Relaxed crystal structures

Cs2NaAsBr6 (Fm-3m), relaxed in r2SCAN+rVV10:
{"group": "Fm-3m", "cell": {"a": 10.988}, "sites": [["Cs", "8c", 0.25, 0.25, 0.25], ["Na", "4a", 0, 0, 0], ["As", "4b", 0.5, 0.5, 0.5], ["Br", "24e", 0.2597, 0, 0]]}

Cs2RbSbCl6 (Fm-3m), relaxed in r2SCAN+rVV10:
{"group": "Fm-3m", "cell": {"a": 11.333}, "sites": [["Cs", "8c", 0.25, 0.25, 0.25], ["Rb", "4a", 0, 0, 0], ["Sb", "4b", 0.5, 0.5, 0.5], ["Cl", "24e", 0.2676, 0, 0]]}
